Relaxed surfaces of Cs3Al2SbTe3 (C2)

Miller indices refer to the conventional cell with roughly a = 16.4 Å, b = 11.7 Å, c = 7.5 Å, beta = 90.5°. A slab's termination, or an adsorbate's site, needn't be the most stable one. Unless it was free, the lattice is the bulk crystal's, which may come from another functional.

A (100) slab (8 Al, 12 Cs, 4 Sb and 12 Te atoms), relaxed in r2SCAN+rVV10 with the first 18 atoms held:
36
Lattice="7.4581 0 0 0 11.6061 0 0 0 32.6373" pbc="T T F"
Al 1.627 1.277 12.641
Al 5.389 10.05 12.905
Te 6.576 0.759 13.41
Te 2.846 10.664 13.405
Te 2.281 3.402 14.139
Sb 6.024 7.95 14.301
Cs 2.349 7.186 14.547
Cs 6.072 4.222 14.563
Cs 4.158 0.877 16.319
Cs 0.429 10.492 16.319
Cs 2.243 4.222 18.075
Cs 5.967 7.186 18.091
Sb 2.292 7.95 18.336
Te 6.034 3.402 18.499
Te 1.739 0.759 19.227
Te 5.469 10.664 19.232
Al 2.926 10.05 19.732
Al 6.689 1.277 19.996
Cs 3.739 6.504 8.303
Cs 5.606 1.406 9.894
Cs 1.74 10.059 9.999
Sb 1.86 2.135 10.159
Te 5.517 9.193 10.323
Te 1.248 6.527 10.976
Te 5.044 4.824 11.103
Al 2.469 4.228 11.564
Al 6.236 7.08 11.839
Al 2.073 7.098 20.8
Al 5.834 4.249 21.083
Te 7.006 6.577 21.566
Te 3.324 4.905 21.654
Te 2.667 9.229 22.287
Sb 6.527 2.144 22.483
Cs 2.837 1.332 22.621
Cs 6.381 9.97 22.758
Cs 0.867 4.802 24.354

A (101) slab (16 Al, 24 Cs, 8 Sb and 24 Te atoms), relaxed in r2SCAN+rVV10 with the first 36 atoms held:
72
Lattice="11.6061 0 0 0 18.2606 0 0 0 27.9718" pbc="T T F"
Cs 7.385 6.426 11.51
Cs 10.223 15.568 11.522
Sb 3.656 6.681 11.586
Te 2.401 15.961 11.648
Al 1.556 8.212 11.657
Al 4.526 17.593 11.747
Te 10.847 0.849 12.168
Te 6.745 9.975 12.167
Cs 1.114 4.036 12.326
Cs 4.926 13.166 12.326
Te 10.847 7.222 12.484
Te 6.745 16.358 12.485
Al 4.526 8.74 12.905
Te 2.401 10.371 13.004
Al 1.556 18.12 12.995
Sb 3.656 1.391 13.066
Cs 7.385 1.646 13.142
Cs 10.223 10.765 13.129
Cs 4.42 4.739 14.842
Cs 1.582 13.858 14.83
Sb 9.459 14.113 14.906
Te 8.204 5.133 14.968
Al 7.359 15.644 14.977
Al 10.329 6.764 15.067
Te 5.044 8.282 15.488
Te 0.942 17.407 15.487
Cs 10.729 2.338 15.646
Cs 6.917 11.468 15.646
Te 0.942 5.529 15.805
Te 5.044 14.655 15.804
Al 10.329 16.172 16.225
Al 7.359 7.292 16.315
Te 8.204 17.803 16.324
Sb 9.459 8.823 16.386
Cs 4.42 18.197 16.449
Cs 1.582 9.078 16.462
Cs 7.194 14.776 7.897
Cs 1.77 17.48 7.994
Cs 4.279 8.332 8.08
Cs 10.416 5.663 8.171
Sb 9.721 17.564 8.185
Te 7.982 8.55 8.304
Te 0.941 2.768 8.615
Te 5.023 11.881 8.617
Al 7.683 0.485 9.017
Te 0.762 8.808 9.105
Al 10.021 9.91 9.067
Te 5.236 17.913 9.115
Al 10.565 1.442 9.555
Al 7.119 10.815 9.644
Te 8.224 2.932 9.717
Cs 4.383 3.286 9.707
Sb 9.377 12.252 9.711
Cs 1.573 12.469 9.705
Cs 7.376 3.035 18.266
Sb 3.574 3.252 18.261
Al 1.316 4.689 18.328
Cs 10.186 12.218 18.265
Te 2.421 12.572 18.255
Al 4.762 14.062 18.416
Al 4.218 5.594 18.905
Te 6.565 6.696 18.866
Te 11.039 15.852 18.857
Al 1.88 15.019 18.955
Te 10.826 3.623 19.355
Te 6.744 12.736 19.357
Te 2.179 6.954 19.668
Cs 4.613 9.841 19.801
Sb 3.917 16.201 19.787
Cs 10.082 7.172 19.892
Cs 7.574 16.285 19.978
Cs 1.391 0.728 20.075

A (100) slab (16 Al, 24 Cs, 8 Sb and 24 Te atoms), relaxed in r2SCAN+rVV10 with the first 36 atoms held:
72
Lattice="7.4581 0 0 0 23.2123 0 0 0 32.6373" pbc="T T F"
Al 1.627 1.277 12.641
Al 1.627 12.884 12.641
Al 5.389 10.05 12.905
Al 5.389 21.656 12.905
Te 6.576 0.759 13.41
Te 2.846 10.664 13.405
Te 6.576 12.365 13.41
Te 2.846 22.27 13.405
Te 2.281 3.402 14.139
Te 2.281 15.008 14.139
Sb 6.024 7.95 14.301
Sb 6.024 19.557 14.301
Cs 2.349 7.186 14.547
Cs 2.349 18.792 14.547
Cs 6.072 4.222 14.563
Cs 6.072 15.828 14.563
Cs 4.158 0.877 16.319
Cs 0.429 10.492 16.319
Cs 4.158 12.484 16.319
Cs 0.429 22.099 16.319
Cs 2.243 4.222 18.075
Cs 5.967 7.186 18.091
Cs 2.243 15.828 18.075
Cs 5.967 18.792 18.091
Sb 2.292 7.95 18.336
Sb 2.292 19.557 18.336
Te 6.034 3.402 18.499
Te 6.034 15.008 18.499
Te 1.739 0.759 19.227
Te 5.469 10.664 19.232
Te 1.739 12.365 19.227
Te 5.469 22.27 19.232
Al 2.926 10.05 19.732
Al 2.926 21.656 19.732
Al 6.689 1.277 19.996
Al 6.689 12.884 19.996
Cs 7.393 4.424 8.262
Cs 3.725 6.944 8.299
Cs 5.674 13.25 9.809
Cs 1.983 21.37 9.806
Cs 5.503 1.22 10.017
Cs 1.798 10.155 9.981
Sb 1.845 2.102 10.141
Sb 1.919 13.707 10.183
Te 5.6 9.246 10.318
Te 5.683 20.871 10.385
Te 5.002 4.881 11.006
Te 1.26 6.531 10.965
Te 4.952 16.546 10.997
Te 1.211 18.099 11.018
Al 2.474 15.88 11.542
Al 2.456 4.197 11.561
Al 6.224 7.13 11.841
Al 6.227 18.671 11.827
Al 2.091 7.13 20.797
Al 2.089 18.671 20.811
Al 5.859 4.197 21.076
Al 5.842 15.88 21.096
Te 3.314 4.881 21.631
Te 3.363 16.546 21.641
Te 7.105 18.099 21.62
Te 7.055 6.531 21.672
Te 2.716 9.246 22.319
Te 2.632 20.871 22.252
Sb 6.471 2.102 22.496
Sb 6.397 13.707 22.455
Cs 2.812 1.22 22.62
Cs 6.518 10.155 22.656
Cs 2.641 13.25 22.829
Cs 6.332 21.37 22.831
Cs 4.59 6.944 24.338
Cs 0.923 4.424 24.375

A (100) slab (12 Al, 18 Cs, 6 Sb and 18 Te atoms), relaxed in r2SCAN+rVV10 with the first 20 atoms held:
54
Lattice="7.4581 0 0 0 11.6061 0 0 0 40.766" pbc="T T F"
Cs 4.158 0.877 16.319
Cs 0.429 10.492 16.319
Cs 2.243 4.222 18.075
Cs 5.967 7.186 18.091
Sb 2.292 7.95 18.336
Te 6.034 3.402 18.499
Te 1.739 0.759 19.227
Te 5.469 10.664 19.232
Al 2.926 10.05 19.732
Al 6.689 1.277 19.996
Al 2.055 7.08 20.77
Al 5.818 4.247 21.034
Te 3.275 4.861 21.534
Te 7.005 6.562 21.539
Te 2.71 9.205 22.268
Sb 6.452 2.147 22.43
Cs 2.778 1.383 22.675
Cs 6.501 10.025 22.691
Cs 0.857 4.689 24.447
Cs 4.586 6.681 24.447
Cs 3.797 6.379 8.213
Cs 5.651 1.357 9.749
Sb 1.914 2.104 10.013
Cs 1.701 10.004 9.977
Te 5.471 9.121 10.227
Te 1.24 6.456 10.814
Te 5.065 4.75 11.069
Al 2.477 4.184 11.467
Al 6.25 7.025 11.743
Al 1.657 1.268 12.482
Al 5.371 10.003 12.8
Te 6.58 0.722 13.254
Te 2.851 10.659 13.379
Te 2.239 3.377 14.047
Sb 6.094 7.919 14.193
Cs 2.386 7.13 14.358
Cs 6.031 4.175 14.563
Cs 6.439 1.422 26.284
Cs 2.637 10.091 26.407
Sb 2.761 2.18 26.556
Te 6.39 9.247 26.797
Te 2.146 6.602 27.368
Te 5.899 4.92 27.516
Al 3.331 4.289 27.98
Al 7.145 7.137 28.285
Al 2.513 1.36 29.035
Al 6.27 10.115 29.358
Te 7.443 0.844 29.781
Te 3.778 10.812 29.973
Te 3.035 3.506 30.528
Cs 3.314 7.21 30.753
Sb 7.012 8.02 30.763
Cs 6.751 4.216 31.043
Cs 1.281 10.712 32.626

A (101) slab (24 Al, 36 Cs, 12 Sb and 36 Te atoms), relaxed in r2SCAN+rVV10 with the first 36 atoms held:
108
Lattice="11.6061 0 0 0 18.2606 0 0 0 34.6117" pbc="T T F"
Cs 4.42 4.739 14.842
Cs 1.582 13.858 14.83
Sb 9.459 14.113 14.906
Te 8.204 5.133 14.968
Al 7.359 15.644 14.977
Al 10.329 6.764 15.067
Te 5.044 8.282 15.488
Te 0.942 17.407 15.487
Cs 10.729 2.338 15.646
Cs 6.917 11.468 15.646
Te 0.942 5.529 15.805
Te 5.044 14.655 15.804
Al 10.329 16.172 16.225
Al 7.359 7.292 16.315
Te 8.204 17.803 16.324
Sb 9.459 8.823 16.386
Cs 4.42 18.197 16.449
Cs 1.582 9.078 16.462
Cs 7.385 3.029 18.15
Sb 3.656 3.284 18.226
Cs 10.223 12.171 18.162
Al 1.556 4.816 18.297
Te 2.401 12.565 18.288
Al 4.526 14.196 18.387
Te 6.745 6.579 18.807
Te 10.847 15.714 18.808
Cs 1.114 0.64 18.966
Cs 4.926 9.77 18.966
Te 10.847 3.826 19.124
Te 6.745 12.961 19.125
Al 4.526 5.343 19.545
Te 2.401 6.975 19.644
Al 1.556 14.724 19.635
Sb 3.656 16.255 19.706
Cs 10.223 7.368 19.769
Cs 7.385 16.511 19.782
Cs 7.247 14.668 7.739
Cs 1.767 17.422 7.849
Cs 4.248 8.269 7.905
Cs 10.325 5.544 8.002
Sb 9.714 17.489 8.113
Te 7.948 8.453 8.25
Te 0.895 2.69 8.498
Te 5.042 11.796 8.478
Al 7.669 0.372 8.991
Te 0.728 8.664 8.999
Al 10.003 9.79 9.026
Te 5.233 17.782 9.037
Al 10.549 1.353 9.501
Cs 4.369 3.191 9.597
Al 7.107 10.723 9.573
Cs 1.562 12.348 9.584
Te 8.197 2.814 9.722
Sb 9.375 12.14 9.664
Cs 7.404 6.323 11.424
Sb 3.698 6.672 11.418
Cs 10.192 15.484 11.405
Te 2.353 15.949 11.499
Al 1.54 8.13 11.565
Al 4.522 17.526 11.683
Te 10.814 0.795 12.128
Cs 1.034 4.017 12.087
Te 6.758 9.946 12.121
Cs 4.972 13.182 12.06
Te 10.817 7.214 12.433
Te 6.772 16.357 12.446
Al 4.54 8.716 12.845
Sb 3.651 1.376 12.94
Te 2.378 10.342 12.86
Al 1.53 18.095 12.941
Cs 10.223 10.796 13.183
Cs 7.37 1.675 13.256
Cs 4.42 1.312 21.429
Cs 1.567 10.433 21.356
Sb 9.454 10.732 21.672
Al 7.333 12.273 21.671
Te 8.181 1.766 21.751
Al 10.343 3.392 21.767
Te 5.014 4.894 22.179
Te 0.969 14.012 22.166
Te 0.955 2.162 22.49
Cs 6.837 8.091 22.525
Te 5.011 11.313 22.484
Cs 10.775 17.187 22.552
Al 10.326 12.842 22.929
Al 7.343 3.977 23.046
Te 8.156 14.42 23.113
Sb 9.501 5.435 23.193
Cs 1.601 5.784 23.187
Cs 4.389 14.884 23.207
Te 2.394 9.293 24.89
Sb 3.572 18.228 24.947
Al 1.304 1.385 25.039
Cs 10.172 8.917 25.015
Cs 7.365 18.02 25.028
Al 4.746 10.754 25.11
Al 4.2 2.318 25.585
Te 6.532 3.443 25.613
Al 1.866 11.736 25.621
Te 11.036 12.587 25.575
Te 10.845 0.312 26.134
Te 6.699 9.418 26.113
Te 2.145 3.655 26.362
Sb 3.911 12.879 26.498
Cs 4.522 6.564 26.61
Cs 10.051 3.838 26.706
Cs 7.57 12.946 26.763
Cs 1.443 15.7 26.873
